Relaxed crystal structures

Mn3Ga2Ge (Amm2), relaxed in r2SCAN:
{"group": "Amm2", "cell": {"a": 4.284, "b": 8.97, "c": 5.067}, "sites": [["Mn", "2a", 0, 0, 0], ["Mn", "4d", 0, 0.2457, 0.2326], ["Ga", "4e", 0.5, 0.1597, 0.9704], ["Ge", "2a", 0, 0, 0.5195]]}
